Relaxed surfaces of KBa2MoNb2O9 (P-3m1)

Miller indices refer to the conventional cell with roughly a = 5.7 Å, c = 7.0 Å. A slab's termination, or an adsorbate's site, needn't be the most stable one. Unless it was free, the lattice is the bulk crystal's, which may come from another functional.

A (01-12) slab (8 Ba, 4 K, 4 Mo, 8 Nb and 36 O atoms), relaxed in r2SCAN:
60
Lattice="5.7487 0 0 0 12.1917 0 0 0 27.2821" pbc="T T F"
O 2.824 1.68 7.279
O 2.825 6.6 8.434
Nb 2.826 0.411 8.509
Ba 5.7 6.576 8.458
O 1.298 11.542 8.758
O 4.355 11.543 8.756
K 2.827 3.95 9.144
O 5.7 4.159 9.397
Mo 5.7 10.126 9.416
O 1.385 8.699 9.736
O 4.266 8.699 9.735
Nb 2.826 7.397 10.092
O 2.827 1.343 10.166
Ba 5.7 1.424 10.313
O 1.384 6.11 10.778
O 4.268 6.11 10.777
Nb 5.701 4.71 11.225
O 5.7 10.821 11.24
Ba 2.826 10.709 11.308
O 1.35 3.392 11.728
O 4.302 3.392 11.729
Mo 2.826 2.029 12.214
K 5.7 8.073 12.199
O 2.826 8.152 12.254
O 1.345 0.624 12.617
O 4.306 0.623 12.618
Ba 2.826 5.406 13.101
O 5.7 5.397 13.16
Nb 5.7 11.543 13.191
O 1.389 10.149 13.64
O 4.263 10.149 13.641
O 2.826 2.709 14.12
Nb 2.826 8.755 14.089
Ba 5.701 2.7 14.179
O 1.433 7.483 14.662
O 4.22 7.483 14.663
O 5.701 12.146 15.026
K 2.825 0.033 15.08
Mo 5.701 6.078 15.065
O 1.428 4.714 15.551
O 4.225 4.715 15.552
O 2.825 9.477 16.04
Ba 5.699 9.59 15.971
Nb 2.827 3.397 16.055
O 1.394 1.996 16.503
O 4.258 1.997 16.502
Ba 2.826 6.682 16.967
O 5.704 6.764 17.114
Nb 5.7 0.709 17.188
O 1.391 11.599 17.546
O 4.258 11.6 17.542
O 2.826 3.948 17.882
Mo 2.825 10.172 17.864
K 5.701 4.156 18.134
O 1.482 8.755 18.529
O 4.174 8.756 18.518
Ba 2.826 1.531 18.822
O 5.698 1.506 18.846
Nb 5.701 7.696 18.77
O 5.695 6.427 20.001

A (01-12) slab with CO added as an adsorbate (8 Ba, 1 C, 4 K, 4 Mo, 8 Nb and 37 O atoms, net moment 1.5 μB), relaxed in r2SCAN with the first 41 atoms held:
62
Lattice="5.7487 0 0 0 12.1917 0 0 0 27.2821" pbc="T T F"
O 2.824 1.68 6.029
O 2.825 6.6 7.184
Ba 5.7 6.576 7.208
Nb 2.826 0.411 7.259
O 1.298 11.542 7.508
O 4.355 11.543 7.506
K 2.827 3.95 7.894
O 5.7 4.159 8.147
Mo 5.7 10.126 8.166
O 1.385 8.699 8.487
O 4.266 8.699 8.485
Nb 2.826 7.397 8.842
O 2.827 1.343 8.916
Ba 5.7 1.424 9.063
O 1.384 6.11 9.528
O 4.268 6.11 9.527
Nb 5.701 4.71 9.975
O 5.7 10.821 9.99
Ba 2.826 10.709 10.058
O 1.35 3.392 10.478
O 4.302 3.392 10.479
K 5.7 8.073 10.949
Mo 2.826 2.029 10.964
O 2.826 8.152 11.004
O 1.345 0.624 11.367
O 4.306 0.623 11.368
Ba 2.826 5.406 11.851
O 5.7 5.397 11.91
Nb 5.7 11.543 11.941
O 1.389 10.149 12.39
O 4.263 10.149 12.391
Nb 2.826 8.755 12.839
O 2.826 2.709 12.87
Ba 5.701 2.7 12.929
O 1.433 7.483 13.412
O 4.22 7.483 13.413
K 2.825 0.033 13.83
Mo 5.701 6.078 13.815
O 5.701 12.146 13.776
O 1.428 4.714 14.301
O 4.225 4.715 14.302
Ba 5.699 9.59 14.719
Nb 2.826 3.384 14.842
O 2.825 9.465 14.76
O 1.396 1.986 15.249
O 4.258 1.986 15.248
Ba 2.825 6.745 15.707
O 5.699 6.754 15.85
Nb 5.699 0.706 15.905
O 1.378 11.543 16.229
O 4.275 11.546 16.226
O 2.827 3.95 16.634
Mo 2.825 10.284 16.794
K 5.699 4.164 16.94
O 1.465 8.791 17.205
O 4.188 8.797 17.204
Nb 5.7 7.724 17.491
O 5.701 1.471 17.57
Ba 2.826 1.469 17.686
C 2.823 10.905 18.622
O 5.7 6.447 18.706
O 2.822 11.365 19.706

A (01-12) slab (8 Ba, 4 K, 4 Mo, 8 Nb and 36 O atoms), relaxed in HSE06+D4 with the first 41 atoms held:
60
Lattice="5.7487 0 0 0 12.1917 0 0 0 27.2821" pbc="T T F"
O 2.824 1.68 6.029
O 2.825 6.6 7.184
Ba 5.7 6.576 7.208
Nb 2.826 0.411 7.259
O 1.298 11.542 7.508
O 4.355 11.543 7.506
K 2.827 3.95 7.894
O 5.7 4.159 8.147
Mo 5.7 10.126 8.166
O 1.385 8.699 8.487
O 4.266 8.699 8.485
Nb 2.826 7.397 8.842
O 2.827 1.343 8.916
Ba 5.7 1.424 9.063
O 1.384 6.11 9.528
O 4.268 6.11 9.527
Nb 5.701 4.71 9.975
O 5.7 10.821 9.99
Ba 2.826 10.709 10.058
O 1.35 3.392 10.478
O 4.302 3.392 10.479
K 5.7 8.073 10.949
Mo 2.826 2.029 10.964
O 2.826 8.152 11.004
O 1.345 0.624 11.367
O 4.306 0.623 11.368
Ba 2.826 5.406 11.851
O 5.7 5.397 11.91
Nb 5.7 11.543 11.941
O 1.389 10.149 12.39
O 4.263 10.149 12.391
Nb 2.826 8.755 12.839
O 2.826 2.709 12.87
Ba 5.701 2.7 12.929
O 1.433 7.483 13.412
O 4.22 7.483 13.413
K 2.825 0.033 13.83
Mo 5.701 6.078 13.815
O 5.701 12.146 13.776
O 1.428 4.714 14.301
O 4.225 4.715 14.302
O 2.826 9.478 14.74
Ba 5.7 9.593 14.691
Nb 2.826 3.407 14.775
O 1.392 2 15.219
O 4.26 2 15.218
Ba 2.827 6.684 15.67
Nb 5.7 0.712 15.904
O 5.702 6.751 15.862
O 1.385 11.619 16.248
O 4.267 11.619 16.248
O 2.826 3.924 16.592
Mo 2.826 10.183 16.568
K 5.701 4.158 16.876
O 1.471 8.767 17.208
O 4.184 8.768 17.205
Ba 2.826 1.522 17.503
O 5.7 1.501 17.544
Nb 5.701 7.721 17.474
O 5.698 6.508 18.739

A (01-12) slab with CO added as an adsorbate (8 Ba, 1 C, 4 K, 4 Mo, 8 Nb and 37 O atoms, net moment 2 μB), relaxed in HSE06+D4 with the first 41 atoms held:
62
Lattice="5.7487 0 0 0 12.1917 0 0 0 27.2821" pbc="T T F"
O 2.824 1.68 6.029
O 2.825 6.6 7.184
Ba 5.7 6.576 7.208
Nb 2.826 0.411 7.259
O 1.298 11.542 7.508
O 4.355 11.543 7.506
K 2.827 3.95 7.894
O 5.7 4.159 8.147
Mo 5.7 10.126 8.166
O 1.385 8.699 8.487
O 4.266 8.699 8.485
Nb 2.826 7.397 8.842
O 2.827 1.343 8.916
Ba 5.7 1.424 9.063
O 1.384 6.11 9.528
O 4.268 6.11 9.527
Nb 5.701 4.71 9.975
O 5.7 10.821 9.99
Ba 2.826 10.709 10.058
O 1.35 3.392 10.478
O 4.302 3.392 10.479
K 5.7 8.073 10.949
Mo 2.826 2.029 10.964
O 2.826 8.152 11.004
O 1.345 0.624 11.367
O 4.306 0.623 11.368
Ba 2.826 5.406 11.851
O 5.7 5.397 11.91
Nb 5.7 11.543 11.941
O 1.389 10.149 12.39
O 4.263 10.149 12.391
Nb 2.826 8.755 12.839
O 2.826 2.709 12.87
Ba 5.701 2.7 12.929
O 1.433 7.483 13.412
O 4.22 7.483 13.413
K 2.825 0.033 13.83
Mo 5.701 6.078 13.815
O 5.701 12.146 13.776
O 1.428 4.714 14.301
O 4.225 4.715 14.302
O 2.813 9.463 14.722
Ba 5.707 9.59 14.669
Nb 2.842 3.446 14.778
O 4.227 1.949 15.219
O 1.353 1.98 15.227
Ba 2.832 6.787 15.65
Nb 5.739 0.753 15.85
O 5.74 6.77 15.859
O 4.218 11.506 16.207
O 1.328 11.567 16.182
O 2.822 3.904 16.59
Mo 2.843 10.302 16.739
K 5.712 4.202 16.954
O 4.172 8.76 17.143
O 1.476 8.847 17.186
O 5.651 1.454 17.522
Nb 5.709 7.769 17.454
Ba 2.853 1.5 17.593
C 2.904 10.89 18.572
O 5.698 6.524 18.682
O 2.987 11.286 19.664
